Relaxed structures from a DFT study of these cases:
- an O vacancy with added N near the interface of amorphous Al2O3 on amorphous InGaZn4O7
- an O vacancy near the interface of amorphous Al2O3 on amorphous InGaZn4O7

They can include metastable forms and reference structures, such as a clean host or a free molecule. Learned potentials proposed many of the starting structures, and made any amorphous part.

A periodic cell (Al52Ga11In11NO154Zn44, charge +3), relaxed in r2SCAN:
273
Lattice="11 0 0 0 11 0 0 0 25.5228" pbc="T T T"
O 2.184 0.31 -0.001
Al 3.626 1.338 0.046
Zn 3.533 4.334 0.051
Zn 0.562 1.303 0.248
O 5.494 3.853 0.178
O 8.585 7.733 0.197
Al 10.712 4.527 0.365
Zn 5.107 8.637 0.443
Ga 6.645 0.485 0.52
Zn 2.253 6.986 0.45
Zn 10.535 7.875 0.458
O 7.009 9.714 0.603
In 7.591 5.801 0.709
O 3.222 8.841 0.817
Zn 8.616 2.306 1.417
O 2.999 5.557 1.434
O 6.037 7.18 1.454
O 3.921 1.9 1.695
O 10.417 1.55 1.847
O 6.865 1.369 2.116
O 7.752 3.973 2.085
O 0.9 7.583 2.08
In 7.764 8.434 2.149
O 10.868 4.434 2.155
In 5.691 3.181 2.275
Zn 4.471 6.49 2.37
Zn 1.361 5.665 2.583
O 8.732 6.586 2.583
Zn 2.374 8.895 2.661
Zn 10.722 10.884 2.798
Ga 3.054 0.95 3.046
O 9.557 9.347 2.969
O 1.677 10.679 3.042
Zn 0.345 2.752 3.187
O 4.897 4.864 3.326
Zn 10.507 7.664 3.509
In 8.959 4.799 3.646
O 3.818 7.884 3.61
O 6.971 9.57 3.673
Zn 6.344 0.578 3.813
O 2.166 2.415 3.841
O 4.424 10.955 3.765
O 5.424 2.471 4.412
O 1.965 5.455 4.443
Zn 5.244 8.982 4.417
In 3.45 3.848 4.649
Ga 8.682 10.012 4.613
O 10.215 3.364 4.729
O 10.316 0.162 4.796
Zn 5.758 5.78 4.817
O 0.975 8.38 4.802
O 9.972 6.321 5.049
Zn 2.64 7.277 5.066
Zn 1.086 10.339 5.178
O 7.69 0.449 5.325
O 7.577 5.015 5.272
Zn 4.375 0.635 5.617
O 6.393 7.404 5.551
In 0.392 4.848 5.747
Zn 9.446 1.604 5.85
O 8.951 8.662 5.844
Ga 8.164 6.873 5.899
O 2.517 0.317 6.126
In 6.464 3.269 6.149
O 4.669 4.679 6.08
O 5.024 9.793 6.194
In 10.816 7.982 6.552
O 1.851 3.633 6.679
O 3.314 7.723 6.81
Zn 1.546 1.719 6.879
Zn 6.662 10.789 6.858
O 5.464 1.474 7.054
O 8.213 2.465 7.109
Zn 5.397 8.147 7.188
Zn 2.971 9.649 7.282
O 0.613 6.202 7.432
O 0.882 9.522 7.391
O 10.762 1.545 7.532
O 8.739 6.861 7.729
Zn 4.697 5.129 7.95
O 6.261 4.035 8.213
Zn 2.381 6.864 8.216
Zn 9.711 2.88 8.449
O 6.786 9.604 8.374
Zn 4.223 1.219 8.51
Ga 1.975 3.882 8.528
O 5.622 6.767 8.504
Zn 0.105 10.876 8.488
Zn 6.966 2.285 8.684
Zn 7.321 5.637 8.743
O 2.634 2.21 8.943
Zn 10.295 5.756 8.909
O 3.87 10.342 8.896
O 3.14 5.167 9.113
In 8.353 8.473 9.112
O 8.84 4.487 9.227
O 0.439 4.051 9.491
O 9.546 10.142 9.573
O 5.68 1.4 9.9
O 2.406 7.725 9.89
O 8.589 2.043 10.042
Zn 5.701 10.239 9.962
O 1.187 0.034 10.139
O 10.426 7.144 10.268
Zn 5.56 7.308 10.342
O 7.547 7.049 10.418
In 2.858 9.657 10.634
Ga 8.544 0.334 10.682
In 2.113 1.755 10.935
Ga 8.433 3.735 10.907
Ga 1.076 7.286 11.039
Zn 3.457 5.231 11.093
O 4.787 8.89 11.162
Zn 10.831 10.026 11.161
Ga 5.435 2.476 11.333
O 7.179 10.339 11.254
O 6.661 3.864 11.351
Zn 0.387 4.447 11.443
O 3.774 3.303 11.645
Zn 8.987 6.911 11.748
O 9.535 4.917 11.823
O 3.333 0.361 11.891
O 4.944 6.156 11.919
O 1.114 8.881 11.959
O 9.713 0.286 12.13
O 1.701 5.81 12.073
O 0.682 2.649 12.179
Zn 6.44 5.272 12.704
O 9.215 8.515 12.794
Zn 4.801 7.917 12.858
O 5.635 1.556 13.03
Ga 10.169 1.804 12.997
Zn 7.676 9.628 12.964
O 8.551 2.727 13.087
Al 4.051 0.701 13.435
O 3.014 7.76 13.57
Zn 10.913 8.743 13.559
Zn 4.153 3.556 13.67
O 7.879 6.068 13.748
Zn 9.225 4.706 13.751
Al 2.025 6.31 13.942
Ga 7.058 2.239 14.07
O 6.293 8.393 14.074
Zn 1.464 2.826 14.165
O 3.211 1.948 14.295
O 6.125 3.941 14.276
O 0.348 6.933 14.3
O 2.724 4.69 14.442
O 4.151 10.161 14.378
O 0.001 1.463 14.543
O 10.819 4.115 14.472
Al 2.698 9.122 14.611
O 1.126 9.881 14.627
O 7.14 10.751 14.559
Al 7.391 7.271 14.966
Al 5.735 9.823 15.221
Al 0.241 0.1 15.555
O 7.75 1.918 15.822
N 2.34 6.846 15.945
Al 10.659 7.001 15.887
O 8.926 7.743 15.904
O 9.608 10.423 15.93
Al 8.027 0.204 16
Al 6.171 4.592 15.972
O 6.352 6.353 16.104
Al 10.861 3.916 16.175
O 2.706 8.283 16.226
O 1.55 3.304 16.349
O 4.707 3.518 16.346
Al 3.056 4.306 16.265
O 3.569 6.141 16.312
O 5.354 0.218 16.572
O 6.309 8.874 16.651
O 10.286 5.535 16.751
O 7.648 4.257 16.888
O 0.147 8.288 17.039
Al 9.535 9.045 17.038
O 0.855 0.576 17.053
Al 4.906 1.861 17.158
O 9.929 2.987 17.282
Al 8.076 2.599 17.504
Al 1.619 1.989 17.594
Al 8.777 5.358 17.698
O 7.72 10.9 17.739
Al 6.333 7.367 17.764
Al 1.745 8.592 17.8
O 3.323 1.541 17.918
Al 6.052 10.203 17.985
O 2.982 4.488 18.118
Al 3.515 6.118 18.089
O 6.276 2.431 18.186
O 7.811 6.609 18.45
O 5.149 6.279 18.578
O 2.417 7.252 18.687
O 9.432 9.432 18.738
O 2.241 9.99 18.727
O 8.823 1.869 19.034
O 5.783 8.716 19.001
O 1.105 2.822 19.057
Al 3.361 0.286 19.207
Al 10.241 3.024 19.174
O 9.213 4.551 19.22
O 5.138 0.144 19.325
Al 8.935 0.125 19.282
Al 5.858 3.041 19.771
Al 2.488 4.008 19.79
O 1.092 5.313 20.081
O 0.691 8.412 20.088
Al 9.958 8.497 20.107
O 4.061 3.025 20.18
O 6.569 4.623 20.179
O 10.676 0.255 20.264
Al 8.198 5.577 20.265
Al 5.286 5.813 20.288
Al 1.923 6.991 20.4
Al 1.172 10.139 20.404
O 9.268 6.997 20.494
O 3.589 5.526 20.628
Al 4.998 8.573 20.597
O 7.768 10.747 20.58
O 2.484 0.344 20.743
Al 6.128 0.275 20.914
O 10.48 3.025 21
O 3.272 8.292 21.003
O 6.055 2.014 21.183
O 5.895 7.14 21.241
Al 0.469 4.414 21.448
Al 10.745 1.412 21.697
O 9.542 9.167 21.689
O 5.302 9.911 21.667
Al 4.436 2.548 21.897
O 2.133 3.785 21.905
O 8.397 5.539 22.099
O 1.816 6.622 22.169
Al 9.032 7.287 22.255
O 0.965 10.039 22.336
Al 8.415 10.445 22.274
O 9.234 1.097 22.537
Al 3.271 5.3 22.519
Al 2.384 0.27 22.551
O 4.025 1.065 22.725
O 4.742 4.062 22.801
Al 2.976 8.039 22.796
O 1.12 1.592 22.884
O 6.842 0.265 23.008
O 10.766 4.8 23.018
O 7.635 7.944 23.047
O 4.216 6.782 23.152
Al 5.981 7.213 23.16
O 10.459 7.476 23.306
O 7.542 3.354 23.421
Al 8.947 4.548 23.412
Al 10.643 9.296 23.405
Al 5.079 10.503 23.417
O 3.257 9.814 23.501
Al 7.894 1.632 23.563
Al 1.654 3.212 23.736
Al 0.829 6.325 23.713
O 8.992 9.931 23.935
Al 6.041 4.204 24.043
O 2.268 5.011 24.047
O 5.737 8.834 24.134
O 6.554 5.861 24.246
O 1.964 7.82 24.273
Al 7.728 8.88 24.604
O 3.073 2.69 24.666
Al 2.14 9.557 25.047
O 5.049 0.387 25.095
O 0.431 3.115 25.099
O 0.325 9.516 25.102
O 9.083 4.676 25.184
O 8.021 1.449 25.285
O 0.362 6.101 25.46

A periodic cell (Al52Ga11In11NO154Zn44, charge +3, net moment 2 μB), relaxed in r2SCAN:
273
Lattice="11 0 0 0 11 0 0 0 25.5228" pbc="T T T"
Al 3.621 1.353 0.025
Zn 3.531 4.357 0.043
Zn 0.562 1.323 0.244
O 5.488 3.861 0.165
O 8.576 7.738 0.201
Al 10.703 4.551 0.374
Zn 2.239 7.006 0.448
Zn 5.096 8.652 0.439
Ga 6.635 0.489 0.526
Zn 10.524 7.877 0.465
O 6.996 9.716 0.608
In 7.577 5.805 0.7
O 3.208 8.855 0.806
Zn 8.609 2.31 1.422
O 2.992 5.573 1.423
O 6.026 7.186 1.446
O 3.913 1.899 1.681
O 10.412 1.553 1.842
O 6.858 1.371 2.124
O 7.742 3.978 2.077
O 0.893 7.583 2.084
O 10.855 4.451 2.162
In 7.752 8.434 2.151
In 5.681 3.182 2.268
Zn 4.466 6.494 2.365
Zn 1.362 5.669 2.582
O 8.722 6.589 2.582
Zn 2.366 8.9 2.654
Zn 10.709 10.885 2.793
Ga 3.049 0.953 3.037
O 9.547 9.346 2.971
O 1.668 10.685 3.024
Zn 0.338 2.755 3.181
O 4.886 4.865 3.32
Zn 10.494 7.66 3.506
In 8.949 4.8 3.641
O 3.81 7.889 3.6
O 6.962 9.565 3.68
Zn 6.336 0.577 3.819
O 2.159 2.417 3.827
O 4.415 10.957 3.762
O 5.416 2.474 4.407
O 1.961 5.452 4.44
Zn 5.236 8.976 4.425
In 3.444 3.84 4.648
Ga 8.673 10.005 4.619
O 10.204 3.358 4.722
O 10.309 0.156 4.795
Zn 5.75 5.779 4.812
O 0.968 8.381 4.796
O 9.963 6.319 5.049
Zn 2.634 7.275 5.052
Zn 1.081 10.337 5.164
O 7.683 0.442 5.333
O 7.567 5.012 5.266
Zn 4.363 0.629 5.616
O 6.381 7.397 5.565
In 0.384 4.837 5.735
Zn 9.44 1.594 5.855
Ga 8.154 6.864 5.906
O 8.942 8.655 5.853
O 2.506 0.303 6.12
In 6.458 3.266 6.147
O 4.664 4.677 6.075
O 5.011 9.788 6.196
In 10.813 7.979 6.547
O 1.842 3.61 6.659
O 3.32 7.71 6.793
Zn 1.529 1.693 6.888
Zn 6.649 10.782 6.863
O 5.455 1.47 7.046
O 8.212 2.47 7.107
Zn 5.396 8.145 7.208
Zn 2.969 9.636 7.277
O 0.604 6.189 7.417
O 0.886 9.502 7.403
O 10.748 1.515 7.542
O 8.716 6.843 7.737
Zn 4.7 5.14 7.938
O 6.252 4.03 8.212
Zn 2.378 6.84 8.181
O 6.761 9.588 8.377
Zn 4.229 1.202 8.513
Zn 9.71 2.863 8.461
Ga 1.974 3.86 8.505
O 5.606 6.768 8.541
Zn 0.094 10.846 8.506
Zn 6.973 2.286 8.682
Zn 7.304 5.624 8.774
O 2.619 2.18 8.92
Zn 10.267 5.737 8.873
O 3.87 10.326 8.896
O 3.134 5.144 9.093
In 8.326 8.46 9.12
O 8.828 4.468 9.244
O 0.428 4.025 9.457
O 9.537 10.111 9.577
O 2.426 7.707 9.849
O 5.692 1.391 9.892
Zn 5.683 10.222 9.986
O 8.579 2.028 10.05
O 1.152 -0.001 10.168
O 10.423 7.116 10.238
O 7.54 7.034 10.439
Zn 5.552 7.307 10.389
In 2.844 9.647 10.627
Ga 8.535 0.312 10.676
In 2.093 1.735 10.912
Ga 8.427 3.718 10.93
Zn 3.507 5.205 11.05
Ga 1.08 7.264 10.966
O 4.752 8.873 11.206
Zn 10.799 9.958 11.204
O 7.187 10.284 11.244
Ga 5.439 2.48 11.315
O 6.651 3.885 11.348
Zn 0.371 4.415 11.396
O 3.777 3.301 11.628
Zn 9.001 6.898 11.746
O 3.37 0.382 11.819
O 9.543 4.91 11.828
O 1.162 8.821 11.939
O 1.712 5.782 12.018
O 4.918 6.161 11.969
O 9.701 0.276 12.121
O 0.681 2.638 12.165
Zn 6.441 5.282 12.727
O 9.303 8.536 12.727
Zn 4.725 7.932 12.926
O 5.651 1.559 13
Ga 10.168 1.788 12.985
Zn 7.707 9.594 12.97
O 8.555 2.723 13.071
Al 4.077 0.676 13.377
Zn 10.996 8.688 13.56
Zn 4.177 3.526 13.659
Zn 9.245 4.697 13.757
O 7.903 6.068 13.765
Al 1.99 6.206 13.809
O 3.012 7.668 13.835
Ga 7.072 2.201 14.065
O 6.324 8.379 14.062
Zn 1.473 2.75 14.162
O 3.228 1.916 14.257
O 6.14 3.917 14.28
O 0.38 6.857 14.303
O 4.216 10.131 14.252
O 0.012 1.414 14.516
O 10.842 4.074 14.461
O 2.777 4.685 14.458
O 7.15 10.754 14.539
O 1.149 9.833 14.619
Al 2.77 9.146 14.813
Al 7.394 7.268 14.989
Al 5.733 9.816 15.206
Al 0.247 0.05 15.53
O 7.772 1.902 15.816
Al 10.677 6.996 15.881
O 8.964 7.724 15.909
O 9.602 10.404 15.923
Al 8.016 0.178 16.009
Al 6.184 4.569 15.971
O 6.316 6.339 16.087
N 2.289 6.532 16.078
Al 10.877 3.896 16.168
O 1.558 3.246 16.335
Al 3.052 4.242 16.29
O 4.707 3.504 16.351
O 3.495 6.183 16.402
O 5.383 0.22 16.545
O 3.083 8.958 16.48
O 6.396 8.879 16.628
O 10.317 5.522 16.742
O 7.666 4.252 16.88
O 0.836 0.533 17.039
O 0.247 8.303 16.982
Al 9.615 9.034 17.033
Al 4.906 1.835 17.164
O 9.941 2.979 17.28
Al 8.083 2.585 17.495
Al 1.603 1.935 17.593
Al 8.796 5.358 17.685
Al 6.335 7.375 17.743
Al 1.9 8.766 17.713
O 7.712 10.933 17.761
O 3.316 1.527 17.921
Al 6.043 10.199 17.965
O 2.952 4.489 18.107
O 6.275 2.433 18.18
Al 3.485 6.112 18.291
O 7.815 6.606 18.419
O 5.166 6.273 18.555
O 2.357 7.321 18.655
O 9.465 9.45 18.722
O 2.145 10.064 18.871
O 8.818 1.89 19.043
O 1.105 2.804 19.048
O 5.776 8.716 18.98
Al 10.243 3.029 19.173
O 9.239 4.57 19.212
O 5.123 0.143 19.318
Al 8.931 0.141 19.276
Al 3.339 0.317 19.263
Al 5.865 3.044 19.765
Al 2.468 3.979 19.789
O 1.081 5.333 20.056
Al 9.943 8.536 20.124
O 4.062 3.024 20.166
O 6.591 4.622 20.175
O 0.658 8.439 20.228
O 10.652 0.28 20.29
Al 8.216 5.585 20.255
Al 5.327 5.826 20.274
Al 1.853 7.058 20.378
O 3.602 5.555 20.51
O 9.229 7.038 20.483
Al 1.155 10.18 20.455
Al 4.997 8.589 20.583
O 7.77 10.76 20.582
O 2.475 0.416 20.811
Al 6.127 0.279 20.893
O 10.484 3.046 20.997
O 3.275 8.305 20.989
O 6.047 2.015 21.179
O 5.906 7.158 21.229
Al 0.468 4.441 21.433
Al 10.736 1.438 21.715
O 9.517 9.188 21.71
O 5.302 9.924 21.66
Al 4.429 2.552 21.89
O 2.15 3.817 21.853
O 8.424 5.545 22.089
O 1.828 6.617 22.143
Al 9.028 7.304 22.252
Al 8.409 10.474 22.286
O 0.934 10.114 22.392
Al 3.262 5.316 22.481
Al 2.371 0.319 22.604
O 9.225 1.125 22.556
O 4.029 1.092 22.767
O 4.739 4.085 22.767
Al 2.986 8.049 22.777
O 1.105 1.657 22.905
O 6.836 0.278 23.017
O 10.786 4.794 23.021
O 4.219 6.783 23.116
O 7.634 7.942 23.061
Al 5.979 7.224 23.153
O 10.463 7.486 23.294
O 7.536 3.372 23.418
Al 8.955 4.553 23.408
Al 10.626 9.312 23.421
Al 5.076 10.515 23.413
O 3.258 9.82 23.488
Al 7.878 1.65 23.572
Al 1.635 3.252 23.747
Al 0.837 6.341 23.702
Al 6.029 4.217 24.027
O 2.269 5.026 24.022
O 8.979 9.948 23.953
O 5.729 8.84 24.129
O 6.54 5.87 24.239
O 1.97 7.825 24.251
Al 7.719 8.886 24.609
O 3.063 2.72 24.665
Al 2.133 9.561 25.026
O 5.042 0.385 25.102
O 0.433 3.143 25.125
O 0.319 9.504 25.119
O 9.081 4.694 25.178
O 8.002 1.466 25.292
O 2.174 0.329 25.458
O 0.366 6.115 25.452

A periodic cell (Al52Ga11In11NO154Zn44, charge +1), relaxed in r2SCAN:
273
Lattice="11 0 0 0 11 0 0 0 25.5228" pbc="T T T"
Al 3.613 1.353 0.04
Zn 3.53 4.375 0.052
Zn 0.55 1.335 0.212
O 5.489 3.879 0.178
O 8.559 7.748 0.188
Al 10.675 4.571 0.357
Zn 2.225 6.986 0.416
Zn 5.083 8.648 0.41
Ga 6.633 0.495 0.523
Zn 10.509 7.898 0.465
O 6.991 9.723 0.593
In 7.562 5.813 0.688
O 3.198 8.848 0.799
Zn 8.611 2.303 1.428
O 2.982 5.591 1.438
O 6.01 7.195 1.439
O 3.931 1.881 1.698
O 10.418 1.554 1.837
O 6.866 1.367 2.125
O 7.751 3.982 2.073
O 10.846 4.464 2.148
O 0.878 7.593 2.094
In 7.747 8.448 2.137
In 5.69 3.192 2.277
Zn 4.456 6.509 2.38
Zn 1.35 5.684 2.592
O 8.701 6.598 2.579
Zn 2.362 8.9 2.648
Zn 10.725 10.892 2.804
O 9.545 9.359 2.96
O 1.674 10.681 3.035
Ga 3.049 0.952 3.055
Zn 0.338 2.767 3.169
O 4.873 4.878 3.329
Zn 10.486 7.676 3.531
In 8.95 4.81 3.644
O 3.802 7.903 3.618
O 6.957 9.581 3.667
Zn 6.324 0.612 3.848
O 2.163 2.429 3.818
O 4.412 10.975 3.803
O 5.474 2.506 4.386
O 1.96 5.455 4.449
Zn 5.261 8.957 4.442
Ga 8.662 10.014 4.611
O 10.207 3.358 4.711
In 3.442 3.839 4.671
O 10.298 0.162 4.798
Zn 5.745 5.76 4.833
O 0.941 8.37 4.835
O 9.968 6.3 5.049
Zn 2.618 7.288 5.071
Zn 1.034 10.318 5.23
O 7.685 0.446 5.349
O 7.571 5.015 5.274
O 6.369 7.387 5.572
Zn 4.33 0.554 5.671
In 0.389 4.818 5.747
O 8.938 8.639 5.809
Zn 9.46 1.591 5.894
Ga 8.142 6.86 5.918
O 4.664 4.661 6.1
O 2.477 0.262 6.162
In 6.472 3.247 6.169
O 5.061 9.767 6.208
In 10.777 7.939 6.592
O 1.854 3.593 6.662
O 3.296 7.724 6.817
Zn 6.664 10.793 6.895
O 5.439 1.466 7.02
Zn 1.559 1.666 6.998
O 8.241 2.488 7.126
Zn 5.392 8.153 7.241
O 0.614 6.157 7.432
O 0.814 9.508 7.417
Zn 2.893 9.613 7.36
O 10.749 1.506 7.577
O 8.762 6.876 7.737
Zn 4.719 5.122 7.975
O 6.284 4.035 8.214
Zn 2.388 6.81 8.211
O 6.797 9.601 8.407
Zn 4.268 1.19 8.535
Zn 9.743 2.868 8.537
Ga 1.998 3.861 8.514
O 5.619 6.76 8.541
Zn 0.069 10.842 8.584
Zn 7.051 2.331 8.746
Zn 7.332 5.619 8.847
O 2.63 2.162 8.891
Zn 10.278 5.716 8.917
O 3.889 10.314 8.899
O 3.15 5.137 9.129
In 8.39 8.505 9.154
O 8.841 4.469 9.346
O 0.445 4.002 9.46
O 9.56 10.148 9.687
O 2.413 7.737 9.844
O 5.732 1.387 9.881
Zn 5.747 10.233 10.037
O 8.599 2.038 10.069
O 1.203 0.005 10.188
O 10.451 7.149 10.21
O 7.548 7.068 10.417
Zn 5.549 7.294 10.392
In 2.874 9.643 10.653
Ga 8.607 0.374 10.839
In 2.143 1.743 10.929
Ga 1.094 7.285 11.003
Ga 8.467 3.684 11.094
Zn 3.497 5.16 11.157
O 4.79 8.875 11.213
Ga 5.48 2.486 11.304
O 6.648 3.929 11.313
O 7.221 10.347 11.329
Zn 0.406 4.424 11.414
Zn 10.859 10.053 11.356
O 3.793 3.235 11.576
Zn 9.014 6.938 11.695
O 3.431 0.369 11.811
O 9.598 4.976 11.88
O 1.716 5.8 12.026
O 4.955 6.153 11.957
O 1.18 8.829 11.986
O 9.845 0.436 12.195
O 0.79 2.688 12.203
Zn 6.504 5.302 12.739
O 9.332 8.584 12.668
O 8.491 2.623 12.853
Zn 4.707 7.897 12.943
O 5.702 1.569 12.993
Zn 7.68 9.529 13.018
Ga 10.224 2.014 13.147
Al 4.165 0.596 13.365
Zn 10.971 8.576 13.619
Zn 4.313 3.384 13.716
O 7.907 6.172 13.761
O 2.976 7.63 13.795
Zn 9.641 5.357 13.851
Al 2.033 6.11 13.927
Ga 7.14 2.268 14.035
O 6.284 8.357 14.084
Zn 1.661 2.627 14.15
O 2.798 4.449 14.196
O 4.215 10.049 14.229
O 6.2 3.937 14.275
O 0.211 6.685 14.272
O 3.375 1.765 14.351
O 10.533 3.787 14.383
O 0.193 1.315 14.494
O 7.144 10.681 14.573
O 1.135 9.686 14.686
Al 2.786 9.059 14.831
Al 7.34 7.268 15.047
Al 5.7 9.801 15.231
Al 0.279 10.97 15.547
O 7.833 1.879 15.755
N 2.036 6.069 15.877
O 9.627 10.341 15.917
Al 8.054 0.146 15.987
Al 6.133 4.572 15.979
Al 10.816 3.784 16.085
O 3.534 6.192 16.113
O 6.258 6.328 16.125
Al 0.379 6.771 16.093
O 8.733 7.692 16.082
O 1.525 3.195 16.248
Al 2.923 4.375 16.152
O 4.638 3.527 16.269
O 5.342 0.247 16.522
O 3.096 8.934 16.506
O 10.33 5.458 16.662
O 6.242 8.886 16.669
O 7.661 4.251 16.837
O 0.286 8.269 17.034
Al 9.614 8.908 16.984
O 0.858 0.475 17.06
Al 4.837 1.876 17.065
O 9.931 2.894 17.254
Al 1.583 1.937 17.541
Al 8.064 2.584 17.463
Al 8.774 5.428 17.585
Al 1.92 8.827 17.745
O 7.688 10.953 17.733
Al 6.306 7.41 17.767
O 3.292 1.556 17.903
Al 3.436 6.272 17.871
O 2.979 4.598 18.027
Al 6.006 10.236 17.953
O 6.222 2.456 18.113
O 5.027 6.413 18.542
O 7.727 6.549 18.475
O 2.347 7.338 18.63
O 9.465 9.441 18.678
O 2.184 10.095 18.911
O 8.786 1.899 19.042
O 1.098 2.857 18.978
O 5.853 8.779 19.039
Al 10.223 3.051 19.128
O 9.225 4.593 19.126
Al 8.91 0.134 19.227
O 5.098 0.177 19.315
Al 3.326 0.398 19.277
Al 2.48 4.078 19.646
Al 5.798 3.058 19.707
O 3.991 3.03 20.131
O 6.5 4.646 20.104
O 1.099 5.321 20.061
Al 9.962 8.545 20.089
Al 8.165 5.616 20.154
Al 5.224 5.855 20.211
O 0.679 8.438 20.221
O 10.652 0.273 20.283
Al 1.912 7.033 20.359
O 9.24 7.043 20.439
Al 1.162 10.183 20.461
O 3.566 5.52 20.638
Al 5.003 8.607 20.584
O 7.759 10.786 20.563
O 2.45 0.462 20.83
Al 6.112 0.305 20.864
O 10.493 3.046 20.962
O 3.282 8.306 20.994
O 5.988 2.04 21.14
O 5.862 7.147 21.221
Al 0.493 4.417 21.432
Al 10.73 1.444 21.693
O 9.504 9.194 21.679
O 5.288 9.957 21.656
Al 4.367 2.578 21.865
O 2.123 3.793 21.975
O 8.382 5.548 22.022
O 1.808 6.634 22.149
Al 9.009 7.304 22.198
Al 8.401 10.492 22.253
O 0.935 10.098 22.392
O 9.218 1.137 22.542
Al 3.25 5.315 22.505
Al 2.351 0.331 22.614
O 4.001 1.121 22.783
O 4.712 4.066 22.805
Al 2.967 8.051 22.775
O 1.065 1.635 22.942
O 6.827 0.305 23.005
O 10.753 4.822 22.992
O 7.622 7.932 23.035
Al 5.964 7.216 23.125
O 4.2 6.798 23.159
O 10.428 7.492 23.276
O 7.526 3.379 23.408
Al 8.923 4.587 23.365
Al 10.606 9.311 23.4
Al 5.066 10.542 23.4
O 3.251 9.832 23.494
Al 7.878 1.66 23.565
Al 0.804 6.354 23.683
Al 1.627 3.262 23.756
O 8.957 9.953 23.924
Al 6.018 4.213 24.024
O 2.255 5.063 24.072
O 5.734 8.854 24.112
O 6.534 5.868 24.224
O 1.937 7.848 24.248
Al 7.7 8.887 24.579
O 3.025 2.729 24.721
Al 2.114 9.565 25.024
O 5.037 0.398 25.101
O 0.397 3.159 25.114
O 9.059 4.722 25.147
O 0.293 9.523 25.109
O 8 1.476 25.288
O 0.333 6.14 25.445
O 2.166 0.325 25.48
